Relaxed structures: amorphous Zn0.8B0.2O1.1 on GaN

The learned potential PET-MAD made the insulator by melting and quenching. DFT then relaxed each cell, the stacks only partly.

A periodic stack with two interfaces, and hydrogen caps where the channel is cut (B14Ga120H18N120O86Zn56), relaxed in r2SCAN:
414
Lattice="9.5674 5.5237 0 -9.5674 5.5237 0 0 0 48.1421" pbc="T T T"
Ga -1.61 2.757 0.016
Ga 4.733 2.776 0.002
Ga 1.579 8.261 -0.004
Ga -0.035 5.541 0.104
Ga 6.383 5.529 0.106
Ga -3.129 5.554 0.066
N -0.006 1.826 0.62
N -7.918 4.612 0.584
N 1.59 4.641 0.633
N -4.764 4.65 0.602
N -3.216 7.409 0.627
N -0.066 7.398 0.636
N 3.189 7.369 0.644
N 6.337 7.382 0.632
N 3.149 1.879 0.667
N -1.592 4.578 0.721
N 4.766 4.605 0.651
N 8.001 4.632 0.665
Ga -3.196 1.849 2.59
Ga 0.001 1.836 2.571
Ga 3.181 1.846 2.599
Ga -7.965 4.608 2.56
Ga -4.784 4.609 2.577
Ga -1.594 4.595 2.632
Ga 1.599 4.605 2.588
Ga 4.775 4.601 2.597
Ga -3.192 7.377 2.586
Ga -0.012 7.375 2.591
Ga 3.19 7.363 2.586
Ga -1.583 10.13 2.6
N 0 0 3.237
N -4.784 2.762 3.237
N -1.595 2.762 3.237
N 1.595 2.762 3.237
N 4.784 2.762 3.237
N -6.378 5.524 3.237
N -3.189 5.524 3.237
N 0 5.524 3.237
N 3.189 5.524 3.237
N 6.378 5.524 3.237
N -1.595 8.286 3.237
N 1.595 8.286 3.237
Ga 0 0 5.194
Ga -4.784 2.762 5.194
Ga -1.595 2.762 5.194
Ga 1.595 2.762 5.194
Ga 4.784 2.762 5.194
Ga -6.378 5.524 5.194
Ga -3.189 5.524 5.194
Ga 0 5.524 5.194
Ga 3.189 5.524 5.194
Ga 6.378 5.524 5.194
Ga -1.595 8.286 5.194
Ga 1.595 8.286 5.194
N -3.189 1.841 5.835
N 0 1.841 5.835
N 3.189 1.841 5.835
N -7.973 4.603 5.835
N -4.784 4.603 5.835
N -1.595 4.603 5.835
N 1.595 4.603 5.835
N 4.784 4.603 5.835
N 7.973 4.603 5.835
N -3.189 7.365 5.835
N 0 7.365 5.835
N 3.189 7.365 5.835
Ga -3.189 1.841 7.792
Ga 0 1.841 7.792
Ga 3.189 1.841 7.792
Ga -7.973 4.603 7.792
Ga -4.784 4.603 7.792
Ga -1.595 4.603 7.792
Ga 1.595 4.603 7.792
Ga 4.784 4.603 7.792
Ga 7.973 4.603 7.792
Ga -3.189 7.365 7.792
Ga 0 7.365 7.792
Ga 3.189 7.365 7.792
N 0 0 8.432
N -4.784 2.762 8.432
N -1.595 2.762 8.432
N 1.595 2.762 8.432
N 4.784 2.762 8.432
N -6.378 5.524 8.432
N -3.189 5.524 8.432
N 0 5.524 8.432
N 3.189 5.524 8.432
N 6.378 5.524 8.432
N -1.595 8.286 8.432
N 1.595 8.286 8.432
Ga 0 0 10.389
Ga -4.784 2.762 10.389
Ga -1.595 2.762 10.389
Ga 1.595 2.762 10.389
Ga 4.784 2.762 10.389
Ga -6.378 5.524 10.389
Ga -3.189 5.524 10.389
Ga 0 5.524 10.389
Ga 3.189 5.524 10.389
Ga 6.378 5.524 10.389
Ga -1.595 8.286 10.389
Ga 1.595 8.286 10.389
N -3.189 1.841 11.029
N 0 1.841 11.029
N 3.189 1.841 11.029
N -7.973 4.603 11.029
N -4.784 4.603 11.029
N -1.595 4.603 11.029
N 1.595 4.603 11.029
N 4.784 4.603 11.029
N 7.973 4.603 11.029
N -3.189 7.365 11.029
N 0 7.365 11.029
N 3.189 7.365 11.029
H -3.189 1.841 12.049
H 0 1.841 12.049
H 3.189 1.841 12.049
H -7.973 4.603 12.049
H -1.595 4.603 12.049
H 4.784 4.603 12.049
H -3.189 7.365 12.049
H 0 7.365 12.049
H 3.189 7.365 12.049
H -3.189 1.841 16.009
H 0 1.841 16.009
H 3.189 1.841 16.009
H -7.973 4.603 16.009
H -1.595 4.603 16.009
H 4.784 4.603 16.009
H -3.189 7.365 16.009
H 0 7.365 16.009
H 3.189 7.365 16.009
N -3.189 1.841 17.029
N 0 1.841 17.029
N 3.189 1.841 17.029
N -7.973 4.603 17.029
N -4.784 4.603 17.029
N -1.595 4.603 17.029
N 1.595 4.603 17.029
N 4.784 4.603 17.029
N 7.973 4.603 17.029
N -3.189 7.365 17.029
N 0 7.365 17.029
N 3.189 7.365 17.029
Ga 0 0 17.669
Ga -4.784 2.762 17.669
Ga -1.595 2.762 17.669
Ga 1.595 2.762 17.669
Ga 4.784 2.762 17.669
Ga -6.378 5.524 17.669
Ga -3.189 5.524 17.669
Ga 0 5.524 17.669
Ga 3.189 5.524 17.669
Ga 6.378 5.524 17.669
Ga -1.595 8.286 17.669
Ga 1.595 8.286 17.669
N 0 0 19.626
N -4.784 2.762 19.626
N -1.595 2.762 19.626
N 1.595 2.762 19.626
N 4.784 2.762 19.626
N -6.378 5.524 19.626
N -3.189 5.524 19.626
N 0 5.524 19.626
N 3.189 5.524 19.626
N 6.378 5.524 19.626
N -1.595 8.286 19.626
N 1.595 8.286 19.626
Ga -3.189 1.841 20.266
Ga 0 1.841 20.266
Ga 3.189 1.841 20.266
Ga -7.973 4.603 20.266
Ga -4.784 4.603 20.266
Ga -1.595 4.603 20.266
Ga 1.595 4.603 20.266
Ga 4.784 4.603 20.266
Ga 7.973 4.603 20.266
Ga -3.189 7.365 20.266
Ga 0 7.365 20.266
Ga 3.189 7.365 20.266
N -3.189 1.841 22.223
N 0 1.841 22.223
N 3.189 1.841 22.223
N -7.973 4.603 22.223
N -4.784 4.603 22.223
N -1.595 4.603 22.223
N 1.595 4.603 22.223
N 4.784 4.603 22.223
N 7.973 4.603 22.223
N -3.189 7.365 22.223
N 0 7.365 22.223
N 3.189 7.365 22.223
Ga 0 0 22.863
Ga -4.784 2.762 22.863
Ga -1.595 2.762 22.863
Ga 1.595 2.762 22.863
Ga 4.784 2.762 22.863
Ga -6.378 5.524 22.863
Ga -3.189 5.524 22.863
Ga 0 5.524 22.863
Ga 3.189 5.524 22.863
Ga 6.378 5.524 22.863
Ga -1.595 8.286 22.863
Ga 1.595 8.286 22.863
N 0 0 24.82
N -4.784 2.762 24.82
N -1.595 2.762 24.82
N 1.595 2.762 24.82
N 4.784 2.762 24.82
N -6.378 5.524 24.82
N -3.189 5.524 24.82
N 0 5.524 24.82
N 3.189 5.524 24.82
N 6.378 5.524 24.82
N -1.595 8.286 24.82
N 1.595 8.286 24.82
Ga -1.597 4.592 25.437
Ga -6.377 7.36 25.44
Ga 0.002 7.366 25.435
Ga -3.189 1.842 25.481
Ga 0.007 1.837 25.493
Ga -7.967 4.611 25.493
Ga -4.78 4.608 25.48
Ga 1.595 4.591 25.49
Ga 4.777 4.6 25.466
Ga 7.973 4.615 25.467
Ga -3.199 7.364 25.452
Ga 3.201 7.359 25.472
N -4.737 4.623 27.439
N -1.587 4.553 27.361
N 4.741 4.572 27.415
N 7.961 4.625 27.413
N -6.363 7.334 27.355
N 3.241 7.336 27.421
N 6.386 7.349 27.436
N -3.216 7.36 27.4
N 0.004 7.359 27.365
N 0.04 1.809 27.454
N -7.93 4.606 27.468
N 1.573 4.553 27.482
Ga -3.107 5.527 28.021
Ga -0.041 5.52 27.97
Ga 6.322 5.504 28.041
Ga 1.633 8.246 28.006
Ga -4.828 8.258 28.033
Ga -1.606 8.283 27.953
Ga -1.57 2.728 28.081
Ga 1.658 2.671 28.098
Ga -4.749 2.776 28.087
Ga -6.323 5.54 28.099
Ga 3.166 5.503 28.1
Ga 0.012 11.018 28.122
O -0.27 5.515 29.827
O 1.602 8.09 29.807
O -1.686 8.239 29.771
O 2.022 2.264 29.94
O -1.429 2.57 29.889
O 4.505 2.65 29.925
O -4.709 3.037 29.911
O 6.069 5.315 29.887
O 2.977 5.406 29.946
O -2.715 5.573 29.887
O -5.929 5.898 29.927
O -0.068 10.88 29.985
B -6.187 7.282 30.461
Zn -0.026 8.803 30.476
B -1.466 5.739 30.556
Zn -3.333 8.657 30.628
Zn 1.374 4.819 30.692
Zn -4.429 4.868 30.714
Zn 7.746 5.591 30.768
Zn 0.182 1.945 30.936
Zn 3.166 8.227 30.871
Zn 4.502 5.453 31.108
Zn -2.696 2.674 31.348
O -1.362 6.026 31.859
O -6.12 7.252 31.934
O 0.72 3.613 31.969
O -2.459 9.609 32.09
O -1.418 1.352 32.19
O 4.117 7.076 32.161
O 2.462 9.601 32.15
O -3.599 4.057 32.281
O 0.261 8.682 32.372
B 1.174 9.68 32.6
O 4.875 4.384 32.798
Zn -6.704 5.82 33.012
B 6.225 4.443 33.075
B 0.797 3.828 33.324
Zn -2.02 4.993 33.313
O -8.749 5.279 33.333
B 3.647 7.022 33.444
Zn 3.717 2.973 33.485
Zn 8.483 5.482 33.514
Zn 0.716 7.338 33.641
O 2.422 6.435 33.724
O 1.991 3.669 34.007
Zn -4.555 3.861 33.989
O -0.307 4.21 34.046
O 6.768 4.892 34.259
O 4.387 7.606 34.461
O -6.155 4.969 34.639
O -3.229 5.09 34.801
O 0.425 8.272 35.234
Zn 2.437 5.178 35.261
O -5.03 8.01 35.303
Zn 1.861 9.569 35.502
Zn -4.786 6.112 35.588
Zn 5.874 4.071 35.825
Zn 0.043 3.638 35.938
O 4.186 5.099 36.253
Zn 4.325 7.118 36.324
O 0.968 5.399 36.485
Zn -0.172 6.958 36.506
O -1.574 3.101 36.743
Zn -2.703 4.604 36.681
O 1.55 2.799 36.846
Zn 3.45 3.111 36.832
O -2.204 8.775 36.773
O -8.271 4.984 37.093
O 2.752 8.144 37.052
O -4.581 5.004 37.206
O -1.906 6.456 37.222
B -2.551 7.649 37.506
Zn -0.436 9.665 37.502
Zn 1.447 1.209 37.898
Zn -6.34 4.356 37.983
O 5.345 7.073 37.978
B 1.953 7.539 38.022
Zn -1.564 1.767 38.107
Zn 1.419 4.552 38.23
O 0.629 7.916 38.232
O 8.097 5.404 38.483
O -3.495 7.744 38.504
Zn 4.252 5.523 38.557
O 3.276 3.827 38.657
Zn -4.5 6.1 38.828
O 2.446 6.553 38.841
B -4.074 2.568 38.929
O -6.456 6.087 38.956
O 0.245 1.802 39.348
O -2.799 2.869 39.298
O -5.185 3.174 39.511
O 0.123 4.947 39.681
Zn -1.779 4.406 40.055
Zn 9.043 5.674 40.111
Zn 0.433 6.917 40.078
O -3.329 5.537 40.358
Zn 3.692 3.536 40.532
Zn -2.816 7.473 40.457
Zn 0.569 3.215 40.604
O 4.484 5.425 40.595
Zn -7.209 6.242 40.711
Zn 3.506 7.096 40.799
O -1.048 7.818 40.919
Zn -4.505 4.21 41.182
O -8.62 4.989 41.294
Zn 6.061 4.777 41.43
O 2.231 2.599 41.48
O 1.796 7.627 41.522
O -4.24 8.42 41.463
O -1.13 3.394 41.681
O 7.803 5.39 41.716
O -5.848 5.429 41.955
Zn -0.489 9.324 41.967
O 4.732 8.037 42.12
Zn 2.349 9.47 42.297
Zn -1.547 1.641 42.538
Zn -4.869 6.976 42.665
Zn 1.029 6.941 43.148
Zn -0.279 4.1 43.23
B 5.102 7.289 43.2
Zn 1.9 2.17 43.349
O -3.169 6.6 43.576
O 0.056 2.121 43.724
O 1.22 5.155 43.706
O 6.408 7.225 43.652
O -0.199 8.407 43.724
O 4.154 6.553 43.907
B -2.945 5.367 44.082
Zn -2.01 8.009 44.108
O -3.854 4.398 44.205
O 2.473 9.208 44.199
O -6.043 7.395 44.284
O 6.391 4.037 44.465
O -1.582 5.094 44.459
Zn -5.608 4.543 45.02
Zn 4.733 5.082 45.08
Zn 0.733 9.418 45.224
Zn -3.214 2.747 45.307
Zn 3.049 7.46 45.36
Zn 1.541 4.647 45.534
Zn -0.057 1.752 45.622
B -5.765 7.283 45.645
B 6.856 4.169 45.753
B -1.447 5.33 45.848
O -9.424 5.45 46.231
O 3.168 5.533 46.244
O -1.633 2.694 46.328
O 4.449 2.762 46.3
O -4.942 2.906 46.262
O 1.47 2.858 46.279
O -6 6.023 46.258
O -1.893 8.705 46.263
O 6.335 5.265 46.414
O -0.199 5.37 46.385
O -2.619 5.653 46.437
O 1.475 8.011 46.355
Ga -4.818 2.797 48.117
Ga 1.566 2.793 48.114
Ga 3.196 5.54 48.12
Ga -6.343 5.607 48.12
Ga -1.638 8.346 48.111
Ga 0.031 11.029 48.075

A periodic stack with two interfaces, and hydrogen caps where the channel is cut (B14Ga120H18N120O86Zn56), relaxed in r2SCAN:
414
Lattice="9.5674 5.5237 0 -9.5674 5.5237 0 0 0 50.0573" pbc="T T T"
Ga -0.011 0.021 0.046
Ga 1.594 2.772 -0.005
Ga 4.782 2.765 0
Ga 1.614 8.338 0.023
Ga 6.385 5.521 0.073
Ga -1.582 8.333 0.098
N -3.184 1.849 0.628
N 0.006 1.854 0.648
N -4.759 4.601 0.612
N -1.572 4.629 0.626
N 1.607 4.635 0.626
N 4.778 4.618 0.63
N -6.377 7.338 0.609
N -3.175 7.379 0.636
N 0.019 7.392 0.611
N 3.196 7.388 0.628
N -7.989 4.632 0.67
N 7.97 4.628 0.75
Ga -3.189 1.846 2.583
Ga 0 1.844 2.591
Ga -7.976 4.609 2.606
Ga -4.779 4.6 2.57
Ga -1.59 4.608 2.577
Ga 1.597 4.611 2.571
Ga 4.779 4.607 2.585
Ga 7.973 4.609 2.647
Ga -6.381 7.359 2.573
Ga -3.191 7.364 2.591
Ga 0.006 7.365 2.585
Ga 3.195 7.365 2.576
N 0 0 3.237
N -4.784 2.762 3.237
N -1.595 2.762 3.237
N 1.595 2.762 3.237
N 4.784 2.762 3.237
N -6.378 5.524 3.237
N -3.189 5.524 3.237
N 0 5.524 3.237
N 3.189 5.524 3.237
N 6.378 5.524 3.237
N -1.595 8.286 3.237
N 1.595 8.286 3.237
Ga 0 0 5.194
Ga -4.784 2.762 5.194
Ga -1.595 2.762 5.194
Ga 1.595 2.762 5.194
Ga 4.784 2.762 5.194
Ga -6.378 5.524 5.194
Ga -3.189 5.524 5.194
Ga 0 5.524 5.194
Ga 3.189 5.524 5.194
Ga 6.378 5.524 5.194
Ga -1.595 8.286 5.194
Ga 1.595 8.286 5.194
N -3.189 1.841 5.835
N 0 1.841 5.835
N 3.189 1.841 5.835
N -7.973 4.603 5.835
N -4.784 4.603 5.835
N -1.595 4.603 5.835
N 1.595 4.603 5.835
N 4.784 4.603 5.835
N 7.973 4.603 5.835
N -3.189 7.365 5.835
N 0 7.365 5.835
N 3.189 7.365 5.835
Ga -3.189 1.841 7.791
Ga 0 1.841 7.791
Ga 3.189 1.841 7.791
Ga -7.973 4.603 7.791
Ga -4.784 4.603 7.791
Ga -1.595 4.603 7.791
Ga 1.595 4.603 7.791
Ga 4.784 4.603 7.791
Ga 7.973 4.603 7.791
Ga -3.189 7.365 7.791
Ga 0 7.365 7.791
Ga 3.189 7.365 7.791
N 0 0 8.432
N -4.784 2.762 8.432
N -1.595 2.762 8.432
N 1.595 2.762 8.432
N 4.784 2.762 8.432
N -6.378 5.524 8.432
N -3.189 5.524 8.432
N 0 5.524 8.432
N 3.189 5.524 8.432
N 6.378 5.524 8.432
N -1.595 8.286 8.432
N 1.595 8.286 8.432
Ga 0 0 10.389
Ga -4.784 2.762 10.389
Ga -1.595 2.762 10.389
Ga 1.595 2.762 10.389
Ga 4.784 2.762 10.389
Ga -6.378 5.524 10.389
Ga -3.189 5.524 10.389
Ga 0 5.524 10.389
Ga 3.189 5.524 10.389
Ga 6.378 5.524 10.389
Ga -1.595 8.286 10.389
Ga 1.595 8.286 10.389
N -3.189 1.841 11.029
N 0 1.841 11.029
N 3.189 1.841 11.029
N -7.973 4.603 11.029
N -4.784 4.603 11.029
N -1.595 4.603 11.029
N 1.595 4.603 11.029
N 4.784 4.603 11.029
N 7.973 4.603 11.029
N -3.189 7.365 11.029
N 0 7.365 11.029
N 3.189 7.365 11.029
H -3.189 1.841 12.049
H 0 1.841 12.049
H 3.189 1.841 12.049
H -7.973 4.603 12.049
H -1.595 4.603 12.049
H 4.784 4.603 12.049
H -3.189 7.365 12.049
H 0 7.365 12.049
H 3.189 7.365 12.049
H -3.189 1.841 16.009
H 0 1.841 16.009
H 3.189 1.841 16.009
H -7.973 4.603 16.009
H -1.595 4.603 16.009
H 4.784 4.603 16.009
H -3.189 7.365 16.009
H 0 7.365 16.009
H 3.189 7.365 16.009
N -3.189 1.841 17.029
N 0 1.841 17.029
N 3.189 1.841 17.029
N -7.973 4.603 17.029
N -4.784 4.603 17.029
N -1.595 4.603 17.029
N 1.595 4.603 17.029
N 4.784 4.603 17.029
N 7.973 4.603 17.029
N -3.189 7.365 17.029
N 0 7.365 17.029
N 3.189 7.365 17.029
Ga 0 0 17.669
Ga -4.784 2.762 17.669
Ga -1.595 2.762 17.669
Ga 1.595 2.762 17.669
Ga 4.784 2.762 17.669
Ga -6.378 5.524 17.669
Ga -3.189 5.524 17.669
Ga 0 5.524 17.669
Ga 3.189 5.524 17.669
Ga 6.378 5.524 17.669
Ga -1.595 8.286 17.669
Ga 1.595 8.286 17.669
N 0 0 19.626
N -4.784 2.762 19.626
N -1.595 2.762 19.626
N 1.595 2.762 19.626
N 4.784 2.762 19.626
N -6.378 5.524 19.626
N -3.189 5.524 19.626
N 0 5.524 19.626
N 3.189 5.524 19.626
N 6.378 5.524 19.626
N -1.595 8.286 19.626
N 1.595 8.286 19.626
Ga -3.189 1.841 20.266
Ga 0 1.841 20.266
Ga 3.189 1.841 20.266
Ga -7.973 4.603 20.266
Ga -4.784 4.603 20.266
Ga -1.595 4.603 20.266
Ga 1.595 4.603 20.266
Ga 4.784 4.603 20.266
Ga 7.973 4.603 20.266
Ga -3.189 7.365 20.266
Ga 0 7.365 20.266
Ga 3.189 7.365 20.266
N -3.189 1.841 22.223
N 0 1.841 22.223
N 3.189 1.841 22.223
N -7.973 4.603 22.223
N -4.784 4.603 22.223
N -1.595 4.603 22.223
N 1.595 4.603 22.223
N 4.784 4.603 22.223
N 7.973 4.603 22.223
N -3.189 7.365 22.223
N 0 7.365 22.223
N 3.189 7.365 22.223
Ga 0 0 22.863
Ga -4.784 2.762 22.863
Ga -1.595 2.762 22.863
Ga 1.595 2.762 22.863
Ga 4.784 2.762 22.863
Ga -6.378 5.524 22.863
Ga -3.189 5.524 22.863
Ga 0 5.524 22.863
Ga 3.189 5.524 22.863
Ga 6.378 5.524 22.863
Ga -1.595 8.286 22.863
Ga 1.595 8.286 22.863
N 0 0 24.82
N -4.784 2.762 24.82
N -1.595 2.762 24.82
N 1.595 2.762 24.82
N 4.784 2.762 24.82
N -6.378 5.524 24.82
N -3.189 5.524 24.82
N 0 5.524 24.82
N 3.189 5.524 24.82
N 6.378 5.524 24.82
N -1.595 8.286 24.82
N 1.595 8.286 24.82
Ga -7.975 4.606 25.449
Ga 6.38 7.362 25.41
Ga -1.591 10.125 25.446
Ga -0.002 1.839 25.479
Ga -4.784 4.608 25.469
Ga -1.594 4.616 25.471
Ga 1.594 4.602 25.496
Ga 4.772 4.599 25.466
Ga -6.384 7.359 25.507
Ga -3.194 7.367 25.468
Ga 0.007 7.356 25.476
Ga 3.194 7.359 25.454
N 6.383 7.336 27.324
N -0.038 1.826 27.45
N -4.793 4.595 27.428
N -1.605 4.628 27.42
N 4.746 4.584 27.41
N 0.038 7.334 27.446
N -3.203 7.373 27.408
N 3.215 7.356 27.397
N -1.599 10.105 27.382
N 1.571 10.126 27.381
N 1.594 4.582 27.463
N -6.41 7.319 27.508
Ga 6.363 5.502 27.947
Ga -1.648 2.772 27.965
Ga -1.578 8.267 28.007
Ga 1.629 8.298 27.994
Ga 4.821 8.26 27.97
Ga 1.546 2.744 28.134
Ga -6.405 5.45 28.095
Ga -3.218 5.545 28.091
Ga 0.003 5.488 28.135
Ga 3.182 5.524 28.106
Ga -4.799 8.269 28.084
Ga -0.024 11.007 28.058
O -4.379 2.67 29.808
O -1.951 2.942 29.817
O 6.336 5.479 29.788
O -1.549 8.23 29.844
O 1.951 8.379 29.833
O 4.768 2.804 29.938
O -6.575 5.049 29.948
O -3.199 5.62 29.909
O -0.042 10.849 29.912
O 1.377 2.666 29.983
O 0.011 5.426 30.02
O 3.176 5.695 29.954
B -3.207 3.132 30.406
B 2.743 9.306 30.514
Zn -3.209 9.06 30.624
Zn 4.814 6.289 30.746
Zn -1.571 6.454 30.677
Zn 7.881 5.987 30.844
Zn 3.154 2.884 30.914
Zn -8.188 6.159 30.938
Zn 1.674 6.513 30.891
Zn -0.273 3.515 30.976
Zn -0.344 9.164 31.269
O -3.28 3.565 31.695
Zn -3.934 5.454 31.667
O 3.123 9.036 31.784
O -0.905 1.761 32.005
O 0.445 7.525 32.032
O -2.09 9.827 31.96
O 2.423 1.554 32.248
O 3.101 4.099 32.45
O -2.22 6.525 32.569
O 5.537 6.495 32.571
O 0.891 10.401 32.654
O -0.044 4.238 32.879
Zn -2.517 2.299 32.973
O 2.741 6.407 32.971
Zn 4.173 7.832 33.02
Zn 1.523 3.036 33.128
Zn -0.387 6.115 33.114
B 3.144 5.161 33.261
O -4.774 5.788 33.31
Zn 1.492 8.629 33.259
Zn -0.115 0.786 33.501
Zn 6.526 4.929 33.501
Zn -6.702 5.532 33.468
Zn -3.455 7.108 33.97
O 5.468 3.462 34.3
O -5.872 3.546 34.402
O 3.497 4.818 34.639
O 7.912 5.684 34.624
O 0.65 2.269 34.667
O -2.661 3.019 34.75
Zn -4.109 4.422 34.695
Zn -0.723 3.697 34.81
B 4.235 3.583 34.878
O 0.48 6.312 34.935
O 0.402 8.68 35.089
O -7.603 5.489 35.498
B 0.036 7.453 35.562
O 3.706 2.637 35.675
O -3.408 6.001 35.702
Zn -0.033 10.55 35.687
Zn 2.169 5.753 35.779
Zn -2.346 1.436 36.01
Zn 2.587 9.297 35.968
Zn 1.883 1.84 36.126
O -0.825 7.267 36.649
O 2.567 7.559 36.637
O -0.783 4.151 36.675
Zn -4.576 7.112 36.809
O -0.58 0.869 36.984
Zn -2.118 5.414 37.051
O 6.039 6.443 37.443
O 2.592 5.54 37.718
Zn -0.241 2.715 37.792
Zn 6.162 4.646 37.809
O 1.727 2.617 37.944
B 2.603 6.924 37.855
O -3.649 8.377 37.919
B -0.652 7.721 37.962
O -5.483 5.89 38.102
O -0.061 8.9 38.202
Zn 8.952 5.277 38.523
O -3.364 4.929 38.642
B -4.712 5.034 38.852
O -1.023 6.753 38.875
Zn 2.406 4.117 39.023
O 2.551 7.592 39.022
Zn -6.959 6.778 39.1
Zn 6.62 6.855 39.296
O -1.245 2.463 39.459
O 7.314 4.985 39.544
O -8.426 5.593 39.495
Zn 1.532 9.22 39.468
Zn -3.929 8.15 39.807
O -5.394 4.353 39.877
O 3.719 2.708 40.067
Zn -2.343 3.976 40.055
B -1.492 6.652 40.201
O -3.809 2.657 40.453
Zn -0.219 1.325 40.62
B -5.066 3.179 40.612
O -2.223 7.716 40.716
O 1.884 4.929 40.774
O -1.303 5.443 40.833
Zn 2.144 6.812 40.799
O 0.796 8.337 41.124
Zn -1.111 9.397 41.061
O 3.567 8.19 41.469
Zn 2.768 3.228 41.692
O 0.905 2.464 41.803
Zn 0.209 4.421 41.805
O 8.975 5.473 41.915
Zn 2.043 9.227 42.254
Zn 0.905 0.771 42.803
O -7.306 5.155 43.321
O 3.265 3.658 43.445
O 0.33 4.751 43.714
O -1.884 3.878 43.756
B -0.784 4.305 44.42
B 3.356 2.856 44.566
Zn 2.032 5.011 44.648
O -5.629 7.13 44.601
Zn -3.276 3.221 44.826
Zn -6.404 5.182 44.997
Zn -3.904 6.507 45.06
O -4.485 4.687 45.443
O 2.747 3.424 45.66
O 2.447 6.537 45.665
O 5.816 7.188 45.735
O -0.733 4.314 45.819
O -2.39 7.126 45.886
O 2.234 9.63 46.228
Zn 4.102 6.9 46.55
Zn -1.571 5.72 46.946
Zn 1.539 6.602 47.339
Zn -2.863 1.763 47.414
Zn 0.072 3.504 47.381
Zn -4.589 4.496 47.404
Zn -3.241 7.813 47.43
Zn 3.201 3.693 47.495
B 2.313 9.55 47.544
O 0.025 5.645 48.138
O 3.208 5.602 48.142
O 4.939 8.181 48.139
O -1.546 2.847 48.222
O 4.737 2.805 48.229
O 1.595 2.859 48.237
B 7.989 4.667 48.214
O -3.197 5.675 48.177
O 1.74 8.446 48.221
O -6.429 4.947 48.253
O 6.807 5.435 48.255
O -1.733 8.795 48.312
O -0.363 10.771 48.306
Ga -1.58 2.778 50.049
Ga -3.164 5.536 50.032
Ga 0.015 5.546 50.014
Ga 3.202 5.557 49.995
Ga 4.789 8.274 49.992
Ga -6.386 5.484 50.052
